Relaxed crystal structures

TiPd3 (Pm-3m), relaxed in r2SCAN+rVV10:
{"group": "Pm-3m", "cell": {"a": 3.878}, "sites": [["Ti", "1a", 0, 0, 0], ["Pd", "3c", 0, 0.5, 0.5]]}

ZrPdPb (F-43m), relaxed in r2SCAN+rVV10:
{"group": "F-43m", "cell": {"a": 6.414}, "sites": [["Zr", "4a", 0, 0, 0], ["Pb", "4b", 0.5, 0.5, 0.5], ["Pd", "4c", 0.25, 0.25, 0.25]]}

ZrPdBi (F-43m), relaxed in r2SCAN+rVV10:
{"group": "F-43m", "cell": {"a": 6.481}, "sites": [["Zr", "4a", 0, 0, 0], ["Bi", "4b", 0.5, 0.5, 0.5], ["Pd", "4c", 0.25, 0.25, 0.25]]}

SrPd2Si2 (I4/mmm), relaxed in r2SCAN+rVV10:
{"group": "I4/mmm", "cell": {"a": 4.296, "c": 9.922}, "sites": [["Sr", "2a", 0, 0, 0], ["Pd", "4d", 0, 0.5, 0.25], ["Si", "4e", 0, 0, 0.3738]]}

BaPd2 (Fd-3m), relaxed in r2SCAN+rVV10:
{"group": "Fd-3m", "origin": 2, "cell": {"a": 7.959}, "sites": [["Ba", "8a", 0.125, 0.125, 0.125], ["Pd", "16d", 0.5, 0.5, 0.5]]}

AcPd (Cmcm), relaxed in r2SCAN+rVV10:
{"group": "Cmcm", "cell": {"a": 4.112, "b": 11.518, "c": 4.692}, "sites": [["Ac", "4c", 0, 0.1343, 0.25], ["Pd", "4c", 0, 0.4132, 0.25]]}

BaPd (Cmcm), relaxed in r2SCAN+rVV10:
{"group": "Cmcm", "cell": {"a": 4.389, "b": 11.711, "c": 4.633}, "sites": [["Ba", "4c", 0, 0.1385, 0.25], ["Pd", "4c", 0, 0.4299, 0.25]]}

BaAc2Pd3 (Cmcm), relaxed in r2SCAN+rVV10:
{"group": "Cmcm", "cell": {"a": 4.196, "b": 35.227, "c": 4.63}, "sites": [["Ac", "4c", 0, 0.0442, 0.25], ["Ac", "4c", 0, 0.3798, 0.25], ["Ba", "4c", 0, 0.7115, 0.25], ["Pd", "4c", 0, 0.4717, 0.25], ["Pd", "4c", 0, 0.1334, 0.25], ["Pd", "4c", 0, 0.8143, 0.25]]}

BaSr2Pd3 (Cmcm), relaxed in r2SCAN+rVV10:
{"group": "Cmcm", "cell": {"a": 4.267, "b": 34.341, "c": 4.532}, "sites": [["Sr", "4c", 0, 0.0452, 0.25], ["Sr", "4c", 0, 0.3833, 0.25], ["Ba", "4c", 0, 0.7107, 0.25], ["Pd", "4c", 0, 0.4771, 0.25], ["Pd", "4c", 0, 0.1388, 0.25], ["Pd", "4c", 0, 0.8137, 0.25]]}

BaAc2Pd2Pt (Cmcm), relaxed in r2SCAN+rVV10:
{"group": "Cmcm", "cell": {"a": 4.187, "b": 35.206, "c": 4.611}, "sites": [["Ac", "4c", 0, 0.0435, 0.25], ["Ac", "4c", 0, 0.381, 0.25], ["Ba", "4c", 0, 0.7112, 0.25], ["Pt", "4c", 0, 0.4699, 0.25], ["Pd", "4c", 0, 0.1338, 0.25], ["Pd", "4c", 0, 0.8144, 0.25]]}

KAc2Pd2Pt (Cmcm), relaxed in r2SCAN+rVV10:
{"group": "Cmcm", "cell": {"a": 4.236, "b": 35.167, "c": 4.528}, "sites": [["Ac", "4c", 0, 0.0441, 0.25], ["Ac", "4c", 0, 0.3793, 0.25], ["K", "4c", 0, 0.7161, 0.25], ["Pt", "4c", 0, 0.4702, 0.25], ["Pd", "4c", 0, 0.1333, 0.25], ["Pd", "4c", 0, 0.8203, 0.25]]}

RaAc2Pd2Pt (Cmcm), relaxed in r2SCAN+rVV10:
{"group": "Cmcm", "cell": {"a": 4.215, "b": 35.891, "c": 4.606}, "sites": [["Ac", "4c", 0, 0.0427, 0.25], ["Ac", "4c", 0, 0.3835, 0.25], ["Ra", "4c", 0, 0.7095, 0.25], ["Pt", "4c", 0, 0.4707, 0.25], ["Pd", "4c", 0, 0.131, 0.25], ["Pd", "4c", 0, 0.8186, 0.25]]}

PdGe (Pnma), relaxed in r2SCAN+rVV10:
{"group": "Pnma", "cell": {"a": 5.768, "b": 3.53, "c": 6.266}, "sites": [["Pd", "4c", 0.004, 0.25, 0.1907], ["Ge", "4c", 0.1851, 0.25, 0.5769]]}
